Relaxed structures: SrPdP

In SrPdP, every P atom was replaced by As or Sb. Each began in the structure of SrPdP, and the atoms and the lattice relaxed within its symmetry.

SrPdP (P63/mmc), relaxed in optB88-vdW (VASP):
{"group": "P6_3/mmc", "cell": {"a": 4.162, "c": 8.89}, "sites": [["P", "2d", "1/3", "2/3", 0.75], ["Pd", "2c", "1/3", "2/3", 0.25], ["Sr", "2a", 0, 0, 0]]}

SrPdP (P63/mmc), relaxed in r2SCAN+SOC (our DFT code):
{"group": "P6_3/mmc", "cell": {"a": 4.129, "c": 8.96}, "sites": [["P", "2d", "1/3", "2/3", 0.75], ["Pd", "2c", "1/3", "2/3", 0.25], ["Sr", "2a", 0, 0, 0]]}

SrPdP (P63/mmc), relaxed in MS-B86bl (VASP):
{"group": "P6_3/mmc", "cell": {"a": 4.136, "c": 9.082}, "sites": [["P", "2d", "1/3", "2/3", 0.75], ["Pd", "2c", "1/3", "2/3", 0.25], ["Sr", "2a", 0, 0, 0]]}

SrPdP (P63/mmc), relaxed in HSE03+SOC (our DFT code):
{"group": "P6_3/mmc", "cell": {"a": 4.133, "c": 8.938}, "sites": [["P", "2d", "1/3", "2/3", 0.75], ["Pd", "2c", "1/3", "2/3", 0.25], ["Sr", "2a", 0, 0, 0]]}

SrPdAs (P63/mmc), relaxed in optB88-vdW (VASP):
{"group": "P6_3/mmc", "cell": {"a": 4.321, "c": 8.897}, "sites": [["As", "2d", "1/3", "2/3", 0.75], ["Pd", "2c", "1/3", "2/3", 0.25], ["Sr", "2a", 0, 0, 0]]}

SrPdAs (P63/mmc), relaxed in r2SCAN+SOC (our DFT code):
{"group": "P6_3/mmc", "cell": {"a": 4.278, "c": 8.988}, "sites": [["As", "2d", "1/3", "2/3", 0.75], ["Pd", "2c", "1/3", "2/3", 0.25], ["Sr", "2a", 0, 0, 0]]}

SrPdAs (P63/mmc), relaxed in MS-B86bl (VASP):
{"group": "P6_3/mmc", "cell": {"a": 4.273, "c": 9.165}, "sites": [["As", "2d", "1/3", "2/3", 0.75], ["Pd", "2c", "1/3", "2/3", 0.25], ["Sr", "2a", 0, 0, 0]]}

SrPdAs (P63/mmc), relaxed in HSE03+SOC (our DFT code):
{"group": "P6_3/mmc", "cell": {"a": 4.288, "c": 8.96}, "sites": [["As", "2d", "1/3", "2/3", 0.75], ["Pd", "2c", "1/3", "2/3", 0.25], ["Sr", "2a", 0, 0, 0]]}

SrPdSb (P63/mmc), relaxed in optB88-vdW (VASP):
{"group": "P6_3/mmc", "cell": {"a": 4.562, "c": 9.146}, "sites": [["Pd", "2c", "1/3", "2/3", 0.25], ["Sb", "2d", "1/3", "2/3", 0.75], ["Sr", "2a", 0, 0, 0]]}

SrPdSb (P63/mmc), relaxed in r2SCAN+SOC (our DFT code):
{"group": "P6_3/mmc", "cell": {"a": 4.524, "c": 9.295}, "sites": [["Pd", "2c", "1/3", "2/3", 0.25], ["Sb", "2d", "1/3", "2/3", 0.75], ["Sr", "2a", 0, 0, 0]]}

SrPdSb (P63/mmc), relaxed in MS-B86bl (VASP):
{"group": "P6_3/mmc", "cell": {"a": 4.512, "c": 9.477}, "sites": [["Pd", "2c", "1/3", "2/3", 0.25], ["Sb", "2d", "1/3", "2/3", 0.75], ["Sr", "2a", 0, 0, 0]]}

SrPdSb (P63/mmc), relaxed in HSE03+SOC (our DFT code):
{"group": "P6_3/mmc", "cell": {"a": 4.537, "c": 9.226}, "sites": [["Pd", "2c", "1/3", "2/3", 0.25], ["Sb", "2d", "1/3", "2/3", 0.75], ["Sr", "2a", 0, 0, 0]]}

SrPdAs (P63/mmc), held on the lattice of SrPdP, relaxed in r2SCAN (our DFT code):
{"group": "P6_3/mmc", "cell": {"a": 4.131, "c": 8.951}, "sites": [["As", "2d", "1/3", "2/3", 0.75], ["Pd", "2c", "1/3", "2/3", 0.25], ["Sr", "2a", 0, 0, 0]]}

SrPdAs (P63/mmc), held on the lattice of SrPdP, relaxed in PBEsol (our DFT code):
{"group": "P6_3/mmc", "cell": {"a": 4.091, "c": 8.877}, "sites": [["As", "2d", "1/3", "2/3", 0.75], ["Pd", "2c", "1/3", "2/3", 0.25], ["Sr", "2a", 0, 0, 0]]}

SrPdAs (P63/mmc), held on the lattice of SrPdP, relaxed in optB88-vdW (VASP):
{"group": "P6_3/mmc", "cell": {"a": 4.162, "c": 8.89}, "sites": [["As", "2d", "1/3", "2/3", 0.75], ["Pd", "2c", "1/3", "2/3", 0.25], ["Sr", "2a", 0, 0, 0]]}

SrPdAs (P63/mmc), held on the lattice of SrPdP, relaxed in r2SCAN+SOC (our DFT code):
{"group": "P6_3/mmc", "cell": {"a": 4.129, "c": 8.96}, "sites": [["As", "2d", "1/3", "2/3", 0.75], ["Pd", "2c", "1/3", "2/3", 0.25], ["Sr", "2a", 0, 0, 0]]}

SrPdAs (P63/mmc), held on the lattice of SrPdP, relaxed in MS-B86bl (VASP):
{"group": "P6_3/mmc", "cell": {"a": 4.136, "c": 9.083}, "sites": [["As", "2d", "1/3", "2/3", 0.75], ["Pd", "2c", "1/3", "2/3", 0.25], ["Sr", "2a", 0, 0, 0]]}

SrPdAs (P63/mmc), held on the lattice of SrPdP, relaxed in HSE06 (our DFT code):
{"group": "P6_3/mmc", "cell": {"a": 4.13, "c": 8.942}, "sites": [["As", "2d", "1/3", "2/3", 0.75], ["Pd", "2c", "1/3", "2/3", 0.25], ["Sr", "2a", 0, 0, 0]]}

SrPdAs (P63/mmc), held on the lattice of SrPdP, relaxed in HSE03+SOC (our DFT code):
{"group": "P6_3/mmc", "cell": {"a": 4.133, "c": 8.938}, "sites": [["As", "2d", "1/3", "2/3", 0.75], ["Pd", "2c", "1/3", "2/3", 0.25], ["Sr", "2a", 0, 0, 0]]}
